Relaxed structures from a DFT study of the etch step *Ti + *OH + HBr(g) → *Ti-Br + H2O(g) (HBr turning OH into H2O) on hydroxylated anatase TiO2(001), with 4.7 terminal OH per nm²

They can include metastable forms and reference structures, such as a clean host or a free molecule. Learned potentials proposed many of the starting structures, and made any amorphous part.

A slab (BrH11O77Ti36), relaxed in r2SCAN+rVV10 with the first 63 atoms held:
125
Lattice="11.3252 0 0 0 11.3252 0 0 0 27.5" pbc="T T F"
H 8.209 0.358 6
H 1.219 0.565 6.51
H 5.074 3.08 6.616
O 7.602 0.597 6.709
H 11.316 2.146 6.725
O 0.296 0.587 6.818
O 3.492 0.589 6.821
H 3.692 1.567 6.768
H 7.426 2.144 6.76
O 11.254 3.138 6.788
O 4.137 3.077 6.883
O 7.269 3.125 6.881
O 0.017 5.879 7.621
O 3.733 5.895 7.627
O 7.56 5.909 7.598
O 11.28 9.149 7.622
O 3.805 9.166 7.598
O 7.571 9.197 7.658
Ti 11.31 4.165 8.206
Ti 3.755 10.856 8.22
Ti 7.536 10.867 8.233
Ti 3.772 4.221 8.28
Ti 7.527 4.213 8.252
Ti 11.322 10.812 8.269
Ti -0.001 7.499 8.414
Ti 3.772 7.538 8.405
Ti 7.549 7.511 8.417
O 5.666 11.151 8.643
O 1.909 3.917 8.657
O 9.411 4.004 8.693
O 9.453 11.131 8.65
O 5.644 4.198 8.778
O 5.663 7.532 8.775
O 9.434 7.519 8.785
O 1.884 7.566 8.78
O 1.871 10.9 8.752
O 3.765 3.738 10.233
O 7.541 3.722 10.218
O 11.323 3.737 10.187
O 7.551 11.246 10.197
O 11.315 11.25 10.237
O 3.781 11.277 10.204
O 3.774 7.502 10.328
O 7.546 7.479 10.333
O 11.324 7.494 10.337
Ti 1.874 3.714 10.639
Ti 9.431 3.734 10.633
Ti 5.655 11.305 10.639
Ti 9.438 11.298 10.65
Ti 5.659 3.75 10.664
Ti 1.887 7.501 10.727
Ti 5.658 7.518 10.728
Ti 9.437 7.509 10.728
Ti 1.89 11.271 10.658
O 1.876 1.839 11.058
O 5.665 1.846 11.059
O 9.434 1.844 11.06
O 1.883 5.615 11.093
O 5.657 5.631 11.125
O 9.435 5.617 11.103
O 1.894 9.389 11.119
O 5.66 9.404 11.093
O 9.427 9.398 11.096
O 5.657 11.293 12.625
O 9.41 11.29 12.631
O 1.843 3.73 12.657
O 5.688 3.737 12.688
O 9.437 3.727 12.676
O 1.892 7.495 12.694
O 5.662 7.525 12.682
O 9.409 7.511 12.692
O 1.898 11.286 12.653
Ti 1.88 9.412 13.041
Ti 5.654 9.425 13.029
Ti 9.416 9.41 13.031
Ti 9.367 1.843 13.091
Ti 1.972 1.854 13.088
Ti 5.632 1.851 13.107
Ti 1.948 5.593 13.104
Ti 5.652 5.611 13.109
Ti 9.371 5.586 13.093
O 3.776 1.837 13.445
O 3.766 9.408 13.406
O 7.542 9.44 13.431
O 11.309 9.419 13.426
O 7.539 1.802 13.514
O 11.324 1.753 13.479
O 3.776 5.622 13.519
O 7.549 5.676 13.516
O 11.307 5.712 13.509
O 5.656 1.648 15.044
O 9.423 1.749 15.044
O 1.855 9.391 14.991
O 5.659 9.393 14.988
O 9.433 9.407 14.991
O 1.893 1.833 15.072
O 1.877 5.598 15.103
O 9.393 5.611 15.12
O 5.684 5.836 15.058
Ti 0.022 1.648 15.32
Ti 3.764 9.372 15.302
Ti 7.537 9.426 15.346
Ti 11.314 9.412 15.317
Ti 0.015 5.816 15.353
Ti 7.53 1.446 15.532
Ti 7.548 6.058 15.529
Ti 3.789 1.615 15.649
Ti 3.809 5.799 15.576
O 3.878 3.777 15.767
O 3.695 7.615 15.833
O 11.303 7.551 15.863
O 3.727 11.124 15.892
O 0.001 11.216 15.878
O 11.16 3.676 15.953
O 7.581 7.743 16.091
O 7.561 11.057 16.13
H 10.217 3.682 16.178
H 4.061 3.725 16.722
O 7.565 2.487 16.943
H 7.49 3.476 17.06
O 7.385 5.051 17.058
O 3.86 1.906 17.452
H 6.565 5.228 17.566
H 3.956 1.141 18.027
Br 4.248 5.684 18.075
